Relaxed structures: P21/m PbTi3O7(001) on R-3m Bi2Te3(0001)

2 cells of PbTi3O7(001) on 3 of Bi2Te3(0001), with [110] along [10-10]; the film is strained by +0.1% and −0.1% in the plane and +0.1% along its normal. The learned potential PET-MAD placed the film on the substrate, for up to three pairs of terminations. DFT then relaxed up to 6 Å on each side of the interface, with the rest of the substrate held and the rest of the film rigid, and the same atoms of each slab alone.

The interface (18 Bi, 56 O, 8 Pb, 27 Te and 24 Ti atoms), relaxed in r2SCAN+rVV10:
133
Lattice="0 7.6092 0 -6.5898 -3.8046 0 0 0 64.8" pbc="T T F"
Te -6.583 -3.8 6.763
Te -4.386 0.005 6.763
Te -2.189 3.81 6.763
Bi -4.386 -2.531 8.47
Bi -6.583 1.273 8.47
Bi -2.19 1.273 8.47
Te -6.586 -1.264 10.534
Te -2.193 -1.264 10.534
Te -4.39 2.54 10.534
Bi -4.393 0 12.57
Bi 0 0 12.57
Bi -2.197 3.805 12.57
Te -4.393 -2.536 14.289
Te -2.197 1.268 14.289
Te 0 5.073 14.289
Te -2.197 -1.268 17.302
Te -4.393 2.536 17.302
Te 0 2.536 17.302
Bi -4.393 0 19.021
Bi 0 0 19.021
Bi -2.197 3.805 19.021
Te -4.393 -2.536 21.059
Te -2.197 1.268 21.059
Te 0 5.073 21.059
Bi -2.197 -1.268 23.097
Bi -4.393 2.536 23.097
Bi 0 2.536 23.097
Te -4.393 0 24.816
Te 0 0 24.816
Te -2.197 3.805 24.816
Te -4.393 -2.536 27.829
Te -2.197 1.268 27.829
Te 0 5.073 27.829
Bi -2.197 -1.268 29.548
Bi -4.393 2.536 29.548
Bi 0 2.536 29.548
Te -4.39 0.003 31.603
Te -0.004 0.011 31.573
Te -2.193 3.779 31.587
Bi -6.567 1.269 33.607
Bi -2.225 1.286 33.646
Bi -4.388 5.049 33.641
Te -6.561 -1.245 35.289
Te -4.406 2.522 35.354
Te -2.212 6.316 35.366
O -5.141 -2.676 37.838
O -1.906 3.067 37.835
O -3.35 0.516 38.349
O -0.039 6.211 38.346
Ti -4.321 -1.206 38.511
Ti -1.04 4.508 38.513
O -5.952 -0.21 38.816
O -2.644 5.522 38.852
Ti -2.562 1.868 39.142
Ti -5.85 3.764 39.142
O -0.742 1.206 39.704
O -4.037 3.109 39.721
O -4.681 -1.811 40.292
O -1.386 3.894 40.291
Ti -6.253 -0.732 40.717
Ti -2.957 4.979 40.731
O -2.826 1.399 41.13
O -6.124 3.302 41.129
O -2.159 -1.246 41.438
O -5.454 0.657 41.418
Ti -1.19 0.428 41.591
Ti -4.487 2.327 41.591
O -0.217 2.113 42.24
O -3.513 4.013 42.246
O -1.328 0.188 43.412
O -4.623 2.09 43.412
Pb -3.838 -0.354 43.667
Pb -0.543 5.353 43.667
Ti -0.384 1.81 44.195
Ti -3.679 3.712 44.195
O -5.439 -3.124 44.485
O -2.144 2.583 44.485
O -6.096 -0.438 44.686
O -2.802 5.268 44.686
O -3.413 0.354 45.856
O -0.118 6.061 45.856
O -0.779 1.137 46.054
O -4.074 3.04 46.054
Ti -2.545 1.918 46.344
Ti -5.84 3.82 46.344
Pb -5.678 0.276 46.874
Pb -2.383 5.983 46.874
O -4.887 -2.174 47.128
O -1.592 3.533 47.128
O -2.721 1.582 48.302
O -6.016 3.484 48.302
Ti -5.017 -2.424 48.926
Ti -1.722 3.283 48.926
O -4.054 -0.762 49.211
O -0.759 4.945 49.211
O -0.118 2.267 49.334
O -3.413 4.17 49.334
Ti -3.266 0.667 49.893
Ti -6.561 2.57 49.893
O -1.479 -0.065 50.359
O -4.774 1.838 50.359
O -2.204 2.463 50.806
O -5.499 4.366 50.806
Ti -0.419 1.731 51.27
Ti -3.714 3.633 51.27
O -3.566 0.13 51.83
O -0.272 5.837 51.83
O -6.216 -0.645 51.952
O -2.921 5.062 51.952
Ti -1.969 -0.882 52.236
Ti -5.264 1.02 52.236
O -0.959 0.836 52.857
O -4.254 2.738 52.857
O -2.087 -1.105 54.029
O -5.382 0.798 54.029
Pb -4.558 -1.584 54.634
Pb -1.263 4.123 54.634
Ti -1.14 0.531 54.751
Ti -4.434 2.434 54.751
O -2.898 1.29 55.02
O -6.192 3.193 55.02
O -0.273 2.036 55.479
O -3.567 3.938 55.479
O -1.535 -0.154 56.544
O -4.83 1.748 56.544
Ti -3.272 0.643 56.837
Ti -6.567 2.546 56.837
O -4.183 -0.944 56.884
O -0.888 4.763 56.884
Pb -0.204 2.169 57.79
Pb -3.499 4.071 57.79
O -2.591 1.825 58.043
O -5.886 3.727 58.043

The strained slab of P21/m PbTi3O7(001) alone (56 O, 8 Pb and 24 Ti atoms), relaxed in r2SCAN+rVV10:
88
Lattice="0 7.6092 0 -6.5898 -3.8046 0 0 0 33.6" pbc="T T F"
O -5.139 -2.623 6.693
O -1.844 3.084 6.693
O -3.326 0.517 7.19
O -0.031 6.224 7.19
Ti -4.315 -1.193 7.407
Ti -1.02 4.514 7.407
O -5.926 -0.181 7.708
O -2.631 5.526 7.708
Ti -2.544 1.872 7.98
Ti -5.839 3.775 7.98
O -0.73 1.21 8.565
O -4.025 3.113 8.565
O -4.674 -1.816 9.172
O -1.379 3.891 9.171
Ti -6.247 -0.737 9.594
Ti -2.952 4.97 9.594
O -2.822 1.391 9.971
O -6.117 3.294 9.971
O -5.449 0.648 10.302
O -2.154 6.355 10.302
Ti -1.188 0.42 10.444
Ti -4.483 2.323 10.444
O -0.214 2.103 11.102
O -3.509 4.005 11.102
O -1.322 0.183 12.269
O -4.617 2.086 12.269
Pb -3.832 -0.358 12.524
Pb -0.537 5.349 12.524
Ti -0.378 1.805 13.051
Ti -3.673 3.708 13.051
O -5.434 -3.128 13.341
O -2.139 2.578 13.341
O -6.091 -0.443 13.543
O -2.796 5.264 13.543
O -3.407 0.349 14.713
O -0.112 6.056 14.713
O -0.774 1.133 14.911
O -4.069 3.035 14.911
Ti -2.539 1.914 15.201
Ti -5.834 3.816 15.201
Pb -5.673 0.272 15.731
Pb -2.378 5.979 15.731
O -4.881 -2.178 15.985
O -1.586 3.528 15.985
O -2.716 1.578 17.159
O -6.011 3.48 17.159
Ti -5.011 -2.428 17.783
Ti -1.716 3.279 17.783
O -4.048 -0.766 18.067
O -0.753 4.941 18.067
O -0.112 2.263 18.19
O -3.407 4.165 18.19
Ti -3.261 0.663 18.75
Ti -6.556 2.565 18.75
O -1.473 -0.069 19.215
O -4.768 1.833 19.215
O -2.198 2.459 19.663
O -5.493 4.361 19.663
Ti -0.414 1.726 20.127
Ti -3.709 3.629 20.127
O -3.561 0.126 20.686
O -0.266 5.833 20.686
O -6.21 -0.65 20.809
O -2.915 5.057 20.809
Ti -1.963 -0.887 21.093
Ti -5.258 1.016 21.093
O -0.953 0.832 21.714
O -4.248 2.734 21.714
O -2.082 -1.109 22.886
O -5.376 0.793 22.886
Pb -4.553 -1.588 23.491
Pb -1.258 4.118 23.491
Ti -1.134 0.527 23.608
Ti -4.429 2.429 23.608
O -2.892 1.286 23.877
O -6.187 3.188 23.877
O -0.267 2.032 24.336
O -3.562 3.934 24.336
O -1.53 -0.159 25.401
O -4.824 1.744 25.401
O -4.177 -0.948 25.74
Ti -3.267 0.639 25.694
Ti -6.561 2.541 25.694
O -0.882 4.759 25.74
Pb -0.198 2.165 26.647
Pb -3.493 4.067 26.647
O -2.586 1.82 26.9
O -5.88 3.723 26.9

The interface (18 Bi, 56 O, 8 Pb, 27 Te and 24 Ti atoms), relaxed in r2SCAN+rVV10:
133
Lattice="0 7.6092 0 -6.5898 -3.8046 0 0 0 64.8" pbc="T T F"
Te -6.583 -3.8 6.537
Te -4.386 0.005 6.537
Te -2.189 3.81 6.537
Bi -4.386 -2.531 8.244
Bi -6.583 1.273 8.244
Bi -2.19 1.273 8.244
Te -6.586 -1.264 10.308
Te -2.193 -1.264 10.308
Te -4.39 2.54 10.308
Bi -4.393 0 12.345
Bi 0 0 12.345
Bi -2.197 3.805 12.345
Te -4.393 -2.536 14.064
Te -2.197 1.268 14.064
Te 0 5.073 14.064
Te -2.197 -1.268 17.076
Te -4.393 2.536 17.076
Te 0 2.536 17.076
Bi -4.393 0 18.795
Bi 0 0 18.795
Bi -2.197 3.805 18.795
Te -4.393 -2.536 20.834
Te -2.197 1.268 20.834
Te 0 5.073 20.834
Bi -2.197 -1.268 22.872
Bi -4.393 2.536 22.872
Bi 0 2.536 22.872
Te -4.393 0 24.591
Te 0 0 24.591
Te -2.197 3.805 24.591
Te -4.393 -2.536 27.604
Te -2.197 1.268 27.604
Te 0 5.073 27.604
Bi -2.197 -1.268 29.323
Bi -4.393 2.536 29.323
Bi 0 2.536 29.323
Te -4.394 0.001 31.371
Te -6.576 3.809 31.373
Te -2.203 3.797 31.353
Bi -4.42 -2.496 33.438
Bi -2.154 1.248 33.414
Bi -0.06 5.047 33.393
Te -4.418 2.504 35.043
Te -6.584 -1.252 35.145
Te -2.191 -1.261 35.171
O -4.7 -2.026 37.912
O -1.504 3.737 37.913
Pb -3.804 3.447 38.297
Pb -0.898 0.866 38.431
Ti -4.169 -0.964 39.23
O -3.091 0.559 39.229
Ti -0.849 4.728 39.231
O -0.069 6.422 39.228
O -5.852 -0.104 39.561
O -2.644 5.452 39.55
O -0.579 1.417 40.64
O -3.886 3.297 40.738
O -4.562 -1.663 41.042
O -1.256 4.039 41.042
Ti -6.298 -0.875 41.334
Ti -3.008 4.824 41.356
Pb -2.886 1.251 41.553
Pb -6.161 3.141 41.551
O -2.061 -1.153 42.074
O -5.348 0.76 42.073
O -6.48 -1.184 43.238
O -3.181 4.529 43.266
Ti -5.475 0.532 43.873
Ti -2.18 6.239 43.873
O -1.218 0.291 44.157
O -4.512 2.194 44.157
O -3.871 -0.484 44.28
O -0.576 5.223 44.28
Ti -0.43 1.721 44.839
Ti -3.725 3.623 44.839
O -5.232 -2.816 45.305
O -1.937 2.891 45.305
O -5.957 -0.288 45.753
O -2.662 5.419 45.753
Ti -4.173 -1.02 46.217
Ti -0.878 4.687 46.217
O -0.73 1.184 46.776
O -4.025 3.086 46.776
O -3.379 0.408 46.899
O -0.085 6.115 46.899
Ti -2.427 2.073 47.183
Ti -5.722 3.976 47.183
O -4.717 -1.931 47.808
O -1.422 3.776 47.808
O -2.549 1.822 48.982
O -5.844 3.724 48.982
Pb -1.765 -0.622 49.236
Pb -5.06 1.281 49.236
Ti -4.9 -2.263 49.764
Ti -1.605 3.444 49.764
O -0.071 2.315 50.054
O -3.366 4.217 50.054
O -4.023 -0.707 50.256
O -0.728 5 50.256
O -1.34 0.086 51.425
O -4.635 1.988 51.425
O -5.296 -2.935 51.624
O -2.001 2.772 51.624
Ti -0.471 1.65 51.914
Ti -3.766 3.552 51.914
Pb -3.605 0.008 52.444
Pb -0.31 5.715 52.444
O -6.108 -0.54 52.697
O -2.813 5.167 52.697
O -0.625 1.353 53.857
O -3.92 3.255 53.857
Ti -6.236 -0.759 54.521
Ti -2.941 4.948 54.521
O -1.975 -0.995 54.651
O -5.27 0.908 54.651
O -4.601 -1.739 54.988
O -1.306 3.968 54.988
Ti -1.177 0.389 55.364
Ti -4.472 2.291 55.364
O -2.751 1.466 55.777
O -6.046 3.369 55.777
O -0.1 2.253 56.406
O -3.395 4.156 56.406
Ti -4.882 -2.227 56.988
Ti -1.587 3.48 56.988
O -1.504 -0.179 57.24
O -4.799 1.724 57.24
Ti -3.121 0.829 57.536
Ti -6.416 2.731 57.536
O -4.098 -0.866 57.785
O -0.803 4.841 57.785
O -2.297 2.255 58.264
O -5.591 4.157 58.264

The strained slab of P21/m PbTi3O7(001) alone (56 O, 8 Pb and 24 Ti atoms), relaxed in r2SCAN+rVV10:
88
Lattice="0 7.6092 0 -6.5898 -3.8046 0 0 0 33.6" pbc="T T F"
O -4.862 -2.196 6.717
O -1.562 3.509 6.716
Pb -0.669 1.252 6.956
Pb -3.953 3.175 6.954
Ti -4.168 -0.996 7.905
O -3.238 0.594 7.86
O -6.548 2.505 7.86
Ti -0.872 4.71 7.905
O -5.897 -0.189 8.192
O -2.608 5.507 8.188
O -0.57 1.424 9.259
O -3.866 3.323 9.263
O -4.535 -1.636 9.715
O -1.24 4.071 9.715
Ti -6.295 -0.875 9.988
Ti -3 4.831 9.988
Pb -2.882 1.226 10.111
Pb -6.178 3.129 10.111
O -2.052 -1.147 10.706
O -5.346 0.757 10.706
O -6.474 -1.185 11.881
O -3.179 4.522 11.882
Ti -5.468 0.532 12.507
Ti -2.173 6.239 12.507
O -1.21 0.292 12.791
O -4.505 2.194 12.791
O -3.864 -0.483 12.914
O -0.569 5.224 12.914
Ti -0.423 1.722 13.473
Ti -3.718 3.624 13.473
O -5.225 -2.815 13.939
O -1.93 2.892 13.939
O -5.95 -0.287 14.387
O -2.655 5.42 14.387
Ti -4.166 -1.02 14.851
Ti -0.871 4.687 14.851
O -0.723 1.184 15.41
O -4.018 3.086 15.41
O -3.373 0.409 15.533
O -0.078 6.116 15.533
Ti -2.42 2.074 15.817
Ti -5.715 3.976 15.817
O -4.71 -1.931 16.442
O -1.415 3.776 16.442
O -2.542 1.823 17.616
O -5.837 3.725 17.616
Pb -1.758 -0.621 17.87
Pb -5.053 1.281 17.87
Ti -4.893 -2.262 18.398
Ti -1.598 3.445 18.398
O -0.064 2.315 18.688
O -3.359 4.217 18.688
O -4.016 -0.706 18.89
O -0.721 5.001 18.89
O -1.333 0.086 20.059
O -4.628 1.989 20.059
O -5.289 -2.935 20.258
O -1.994 2.772 20.258
Ti -0.465 1.65 20.548
Ti -3.759 3.553 20.548
Pb -3.598 0.009 21.078
Pb -0.303 5.716 21.078
O -6.101 -0.539 21.332
O -2.807 5.168 21.332
O -0.618 1.353 22.491
O -3.913 3.256 22.491
Ti -6.229 -0.758 23.155
Ti -2.934 4.948 23.155
O -1.968 -0.994 23.285
O -5.263 0.908 23.285
O -4.594 -1.738 23.622
O -1.299 3.968 23.622
Ti -1.17 0.389 23.998
Ti -4.465 2.292 23.998
O -2.744 1.467 24.411
O -6.039 3.369 24.411
O -0.093 2.254 25.04
O -3.388 4.156 25.04
Ti -4.875 -2.226 25.622
Ti -1.581 3.481 25.622
O -1.497 -0.178 25.874
O -4.792 1.724 25.874
Ti -3.114 0.829 26.17
Ti -6.409 2.731 26.17
O -4.091 -0.865 26.419
O -0.796 4.842 26.419
O -2.29 2.256 26.898
O -5.584 4.158 26.898
